Relaxed structures from a DFT study of SiO adsorbed on Si-terminated NbSi2(10-12)

They can include metastable forms and reference structures, such as a clean host or a free molecule. Learned potentials proposed many of the starting structures, and made any amorphous part.

A slab (Nb27OSi61), relaxed in rev-vdW-DF2 with the first 45 atoms held:
89
Lattice="14.3393 0 0 -4.658 10.7008 0 0 0 22.5" pbc="T T F"
Si 10.837 1.617 6
Si 6.56 2.243 6.037
Si -0.275 5.184 6
Si 9.787 5.81 6.037
Si 2.952 8.751 6
Si -1.325 9.377 6.037
Si 13.782 0.504 6.487
Si 2.67 4.071 6.487
Si 5.897 7.638 6.487
Nb 8.364 0.541 6.881
Si 4.105 1.081 6.863
Nb 11.592 4.108 6.881
Si 7.332 4.648 6.863
Nb 0.479 7.674 6.881
Si 10.559 8.215 6.863
Nb 0.284 2.986 7.313
Nb 3.511 6.553 7.313
Nb 6.738 10.12 7.313
Nb 1.702 0.082 7.744
Nb 4.929 3.648 7.744
Nb 8.156 7.215 7.744
Si 9.119 3.031 7.763
Si -1.993 6.598 7.763
Si 1.234 10.165 7.763
Si 12.238 1.901 8.138
Si 1.126 5.468 8.138
Si 4.353 9.035 8.138
Si 6.803 2.023 8.588
Si 2.526 2.649 8.626
Si 10.03 5.59 8.588
Si 5.753 6.216 8.626
Si -1.082 9.157 8.588
Si 8.981 9.783 8.626
Si 9.748 0.911 9.076
Si -1.364 4.478 9.076
Si 1.863 8.045 9.076
Nb 4.331 0.947 9.47
Si 0.071 1.487 9.451
Nb 7.558 4.514 9.47
Si 3.298 5.054 9.451
Nb 10.785 8.081 9.47
Si 6.525 8.621 9.451
Nb 10.589 3.393 9.901
Nb -0.523 6.96 9.901
Nb 2.704 10.526 9.901
Nb 12.001 0.497 10.312
Si 5.093 3.416 10.322
Nb 0.888 4.062 10.311
Si 8.312 6.994 10.324
Nb 4.123 7.625 10.309
Si -2.818 10.562 10.317
Si 8.213 2.302 10.722
Si 11.452 5.862 10.72
Si 0.328 9.438 10.71
Si 1.733 6.612 11.146
Si 12.831 3.065 11.196
Si 9.187 9.575 11.244
Si 4.947 10.201 11.181
Si 2.715 2.446 11.255
Si 5.96 6 11.252
Si -2.16 8.459 11.645
Si 5.696 1.307 11.731
Si 8.939 4.902 11.713
Nb 0.312 1.378 12.03
Nb 3.551 4.948 12.03
Nb 6.766 8.518 12.037
Si 10.447 1.899 12.218
Si -0.665 5.469 12.217
Si 2.552 9.03 12.179
Nb 3.331 0.198 12.398
Nb 6.581 3.769 12.409
Nb 9.803 7.369 12.43
Nb 7.95 0.875 12.88
Nb 11.193 4.429 12.875
Si 4.378 7.379 12.943
Nb 0.084 8.004 12.861
Si 12.263 0.211 12.956
Si 1.17 3.784 12.952
Si 4.209 2.636 13.202
Si 7.428 6.211 13.207
Si -3.654 9.793 13.236
Si 1.805 6.211 13.54
Si 12.778 2.55 13.59
Si 8.91 3.305 13.61
Si -2.282 6.841 13.595
Si 4.939 9.75 13.58
Si 1.047 10.378 13.709
O -1.265 7.814 14.624
Si -1.138 9.583 14.817

A slab (Nb27OSi61), relaxed in rev-vdW-DF2 with the first 45 atoms held:
89
Lattice="14.3393 0 0 -4.658 10.7008 0 0 0 22.5" pbc="T T F"
Si 10.837 1.617 6
Si 6.56 2.243 6.037
Si -0.275 5.184 6
Si 9.787 5.81 6.037
Si 2.952 8.751 6
Si -1.325 9.377 6.037
Si 13.782 0.504 6.487
Si 2.67 4.071 6.487
Si 5.897 7.638 6.487
Nb 8.364 0.541 6.881
Si 4.105 1.081 6.863
Nb 11.592 4.108 6.881
Si 7.332 4.648 6.863
Nb 0.479 7.674 6.881
Si 10.559 8.215 6.863
Nb 0.284 2.986 7.313
Nb 3.511 6.553 7.313
Nb 6.738 10.12 7.313
Nb 1.702 0.082 7.744
Nb 4.929 3.648 7.744
Nb 8.156 7.215 7.744
Si 9.119 3.031 7.763
Si -1.993 6.598 7.763
Si 1.234 10.165 7.763
Si 12.238 1.901 8.138
Si 1.126 5.468 8.138
Si 4.353 9.035 8.138
Si 6.803 2.023 8.588
Si 2.526 2.649 8.626
Si 10.03 5.59 8.588
Si 5.753 6.216 8.626
Si -1.082 9.157 8.588
Si 8.981 9.783 8.626
Si 9.748 0.911 9.076
Si -1.364 4.478 9.076
Si 1.863 8.045 9.076
Nb 4.331 0.947 9.47
Si 0.071 1.487 9.451
Nb 7.558 4.514 9.47
Si 3.298 5.054 9.451
Nb 10.785 8.081 9.47
Si 6.525 8.621 9.451
Nb 10.589 3.393 9.901
Nb -0.523 6.96 9.901
Nb 2.704 10.526 9.901
Nb 12.005 0.5 10.304
Si 5.097 3.417 10.323
Si 8.304 6.988 10.32
Nb 4.12 7.624 10.325
Si -2.805 10.552 10.328
Nb 0.902 4.065 10.376
Si 8.216 2.306 10.708
Si 11.423 5.876 10.715
Si 0.33 9.432 10.718
Si 2.788 2.382 11.145
Si 4.955 10.178 11.134
Si 12.856 3.095 11.214
Si 5.963 5.985 11.241
Si 1.738 6.669 11.187
Si 9.163 9.553 11.242
Si 5.714 1.313 11.684
Si 8.92 4.893 11.716
Si -2.194 8.464 11.717
Nb 3.548 4.944 12.028
Nb 0.29 1.36 12.054
Nb 6.728 8.506 12.055
Si 2.567 9.044 12.095
Si 10.463 1.913 12.214
Si -0.74 5.46 12.157
Nb 3.36 0.196 12.431
Nb 6.574 3.763 12.418
Nb 9.791 7.338 12.403
Si 12.253 0.245 12.93
Nb 7.956 0.903 12.856
Nb 11.168 4.451 12.88
Nb 0.069 8.022 12.874
Si 4.361 7.386 12.994
Si 1.587 3.377 13.114
Si 4.163 2.641 13.235
Si 7.409 6.194 13.217
Si -3.712 9.755 13.213
Si 1.376 5.7 13.362
Si 5.145 9.999 13.544
Si 12.73 2.564 13.6
Si 8.895 3.306 13.613
Si -2.237 6.859 13.595
Si 1.047 10.439 13.696
Si 2.358 8.347 14.539
O 1.293 6.94 14.551

A slab (Nb27OSi61), relaxed in rev-vdW-DF2 with the first 45 atoms held:
89
Lattice="14.3393 0 0 -4.658 10.7008 0 0 0 22.5" pbc="T T F"
Si 10.837 1.617 6
Si 6.56 2.243 6.037
Si -0.275 5.184 6
Si 9.787 5.81 6.037
Si 2.952 8.751 6
Si -1.325 9.377 6.037
Si 13.782 0.504 6.487
Si 2.67 4.071 6.487
Si 5.897 7.638 6.487
Nb 8.364 0.541 6.881
Si 4.105 1.081 6.863
Nb 11.592 4.108 6.881
Si 7.332 4.648 6.863
Nb 0.479 7.674 6.881
Si 10.559 8.215 6.863
Nb 0.284 2.986 7.313
Nb 3.511 6.553 7.313
Nb 6.738 10.12 7.313
Nb 1.702 0.082 7.744
Nb 4.929 3.648 7.744
Nb 8.156 7.215 7.744
Si 9.119 3.031 7.763
Si -1.993 6.598 7.763
Si 1.234 10.165 7.763
Si 12.238 1.901 8.138
Si 1.126 5.468 8.138
Si 4.353 9.035 8.138
Si 6.803 2.023 8.588
Si 2.526 2.649 8.626
Si 10.03 5.59 8.588
Si 5.753 6.216 8.626
Si -1.082 9.157 8.588
Si 8.981 9.783 8.626
Si 9.748 0.911 9.076
Si -1.364 4.478 9.076
Si 1.863 8.045 9.076
Nb 4.331 0.947 9.47
Si 0.071 1.487 9.451
Nb 7.558 4.514 9.47
Si 3.298 5.054 9.451
Nb 10.785 8.081 9.47
Si 6.525 8.621 9.451
Nb 10.589 3.393 9.901
Nb -0.523 6.96 9.901
Nb 2.704 10.526 9.901
Nb 12.001 0.495 10.302
Si 5.097 3.423 10.349
Nb 0.897 4.06 10.336
Si 8.335 7.002 10.311
Nb 4.12 7.617 10.328
Si -2.812 10.563 10.315
Si 8.237 2.289 10.691
Si 11.446 5.868 10.709
Si 0.354 9.429 10.7
Si 2.829 2.445 11.136
Si 12.831 3.053 11.168
Si 6.011 6.037 11.179
Si 1.736 6.61 11.187
Si 9.18 9.576 11.245
Si 4.941 10.207 11.186
Si 5.699 1.318 11.694
Si 8.917 4.888 11.721
Si -2.178 8.453 11.706
Nb 6.768 8.546 12.029
Nb 0.333 1.389 12.064
Nb 3.58 4.913 12.097
Si 10.455 1.908 12.213
Si -0.702 5.511 12.175
Si 2.552 9.041 12.215
Nb 3.339 0.158 12.392
Nb 6.561 3.821 12.428
Nb 9.81 7.341 12.401
Nb 0.086 8.011 12.85
Si 12.295 0.294 12.933
Nb 7.954 0.914 12.866
Nb 11.178 4.466 12.87
Si 1.073 3.859 13.005
Si 4.407 7.435 12.96
Si 7.465 6.288 13.216
Si -3.716 9.728 13.216
Si 2.818 2.338 13.521
Si 12.921 2.738 13.582
Si 8.917 3.294 13.612
Si 1.692 6.194 13.611
Si -2.201 6.868 13.612
Si 4.982 9.816 13.598
Si 1.038 10.408 13.606
O 4.922 4.215 13.728
Si 5.419 5.685 14.478

A slab (Nb27OSi61), relaxed in rev-vdW-DF2 with the first 45 atoms held:
89
Lattice="14.3393 0 0 -4.658 10.7008 0 0 0 22.5" pbc="T T F"
Si 10.837 1.617 6
Si 6.56 2.243 6.037
Si -0.275 5.184 6
Si 9.787 5.81 6.037
Si 2.952 8.751 6
Si -1.325 9.377 6.037
Si 13.782 0.504 6.487
Si 2.67 4.071 6.487
Si 5.897 7.638 6.487
Nb 8.364 0.541 6.881
Si 4.105 1.081 6.863
Nb 11.592 4.108 6.881
Si 7.332 4.648 6.863
Nb 0.479 7.674 6.881
Si 10.559 8.215 6.863
Nb 0.284 2.986 7.313
Nb 3.511 6.553 7.313
Nb 6.738 10.12 7.313
Nb 1.702 0.082 7.744
Nb 4.929 3.648 7.744
Nb 8.156 7.215 7.744
Si 9.119 3.031 7.763
Si -1.993 6.598 7.763
Si 1.234 10.165 7.763
Si 12.238 1.901 8.138
Si 1.126 5.468 8.138
Si 4.353 9.035 8.138
Si 6.803 2.023 8.588
Si 2.526 2.649 8.626
Si 10.03 5.59 8.588
Si 5.753 6.216 8.626
Si -1.082 9.157 8.588
Si 8.981 9.783 8.626
Si 9.748 0.911 9.076
Si -1.364 4.478 9.076
Si 1.863 8.045 9.076
Nb 4.331 0.947 9.47
Si 0.071 1.487 9.451
Nb 7.558 4.514 9.47
Si 3.298 5.054 9.451
Nb 10.785 8.081 9.47
Si 6.525 8.621 9.451
Nb 10.589 3.393 9.901
Nb -0.523 6.96 9.901
Nb 2.704 10.526 9.901
Nb 12.003 0.481 10.315
Si 5.09 3.441 10.334
Nb 0.879 4.056 10.297
Si 8.308 6.992 10.326
Si -2.802 10.564 10.325
Nb 4.118 7.633 10.382
Si 8.236 2.283 10.704
Si 11.452 5.865 10.708
Si 0.323 9.449 10.715
Si 12.831 3.055 11.178
Si 5.947 6.001 11.235
Si 1.715 6.649 11.185
Si 4.942 10.177 11.198
Si 2.74 2.448 11.27
Si 9.186 9.566 11.253
Si 5.7 1.346 11.747
Si 8.975 4.858 11.703
Si -2.175 8.473 11.703
Nb 0.317 1.386 12.033
Nb 3.504 4.947 11.993
Nb 6.789 8.506 12.023
Si 2.483 9.056 12.133
Si 10.479 1.864 12.219
Si -0.686 5.472 12.172
Nb 3.341 0.217 12.431
Nb 6.635 3.765 12.408
Nb 9.828 7.337 12.405
Nb 7.975 0.832 12.843
Si 1.106 3.82 12.924
Nb 11.205 4.442 12.869
Nb 0.063 8.018 12.864
Si 12.271 0.202 12.969
Si 7.508 6.233 13.126
Si -3.678 9.774 13.208
Si 4.163 2.663 13.341
Si 4.099 7.066 13.535
Si 4.676 9.384 13.528
Si 12.79 2.558 13.571
Si 8.968 3.222 13.598
Si 1.668 6.159 13.585
Si -2.198 6.858 13.598
Si 1.027 10.408 13.615
Si 5.114 4.795 14.063
O 4.842 6.242 14.876

A slab (Nb27OSi61), relaxed in rev-vdW-DF2 with the first 45 atoms held:
89
Lattice="14.3393 0 0 -4.658 10.7008 0 0 0 22.5" pbc="T T F"
Si 10.837 1.617 6
Si 6.56 2.243 6.037
Si -0.275 5.184 6
Si 9.787 5.81 6.037
Si 2.952 8.751 6
Si -1.325 9.377 6.037
Si 13.782 0.504 6.487
Si 2.67 4.071 6.487
Si 5.897 7.638 6.487
Nb 8.364 0.541 6.881
Si 4.105 1.081 6.863
Nb 11.592 4.108 6.881
Si 7.332 4.648 6.863
Nb 0.479 7.674 6.881
Si 10.559 8.215 6.863
Nb 0.284 2.986 7.313
Nb 3.511 6.553 7.313
Nb 6.738 10.12 7.313
Nb 1.702 0.082 7.744
Nb 4.929 3.648 7.744
Nb 8.156 7.215 7.744
Si 9.119 3.031 7.763
Si -1.993 6.598 7.763
Si 1.234 10.165 7.763
Si 12.238 1.901 8.138
Si 1.126 5.468 8.138
Si 4.353 9.035 8.138
Si 6.803 2.023 8.588
Si 2.526 2.649 8.626
Si 10.03 5.59 8.588
Si 5.753 6.216 8.626
Si -1.082 9.157 8.588
Si 8.981 9.783 8.626
Si 9.748 0.911 9.076
Si -1.364 4.478 9.076
Si 1.863 8.045 9.076
Nb 4.331 0.947 9.47
Si 0.071 1.487 9.451
Nb 7.558 4.514 9.47
Si 3.298 5.054 9.451
Nb 10.785 8.081 9.47
Si 6.525 8.621 9.451
Nb 10.589 3.393 9.901
Nb -0.523 6.96 9.901
Nb 2.704 10.526 9.901
Nb 12.003 0.495 10.318
Si 5.093 3.422 10.318
Nb 0.891 4.047 10.328
Si 8.315 6.99 10.323
Nb 4.119 7.622 10.309
Si -2.808 10.573 10.332
Si 8.212 2.307 10.706
Si 11.441 5.877 10.711
Si 0.354 9.41 10.697
Si 2.755 2.416 11.178
Si 12.822 3.096 11.227
Si 5.966 5.995 11.237
Si 1.709 6.609 11.18
Si 9.193 9.569 11.211
Si 4.958 10.207 11.182
Si 5.725 1.31 11.707
Si 8.933 4.903 11.709
Si -2.198 8.485 11.739
Nb 0.291 1.391 12.023
Nb 3.556 4.952 12.035
Nb 6.753 8.511 12.047
Si 10.421 1.895 12.157
Si -0.689 5.46 12.235
Si 2.589 9.044 12.196
Nb 3.385 0.221 12.401
Nb 6.588 3.769 12.409
Nb 9.798 7.348 12.423
Nb 7.964 0.885 12.868
Nb 11.174 4.453 12.861
Si 4.388 7.398 12.94
Nb 0.079 8.031 12.873
Si 12.304 0.127 12.974
Si 1.283 4.099 12.965
Si 4.232 2.676 13.155
Si 7.418 6.197 13.208
Si -3.854 9.808 13.322
Si 12.459 2.38 13.608
Si 8.91 3.282 13.597
Si 2.007 6.512 13.613
Si -2.186 6.859 13.623
Si 4.931 9.766 13.586
Si 1.048 10.409 13.601
O 0.936 2.639 13.856
Si 1.882 1.203 14.31
